Relaxed crystal structures

Mg4As2Se (Fd-3m), relaxed in r2SCAN+rVV10:
{"group": "Fd-3m", "origin": 2, "cell": {"a": 11.087}, "sites": [["As", "16c", 0, 0, 0], ["Se", "8b", 0.375, 0.375, 0.375], ["Mg", "32e", 0.2348, 0.2348, 0.2348]]}

Mg4As2S (Fd-3m), relaxed in r2SCAN+rVV10:
{"group": "Fd-3m", "origin": 2, "cell": {"a": 10.937}, "sites": [["As", "16c", 0, 0, 0], ["S", "8b", 0.375, 0.375, 0.375], ["Mg", "32e", 0.2378, 0.2378, 0.2378]]}
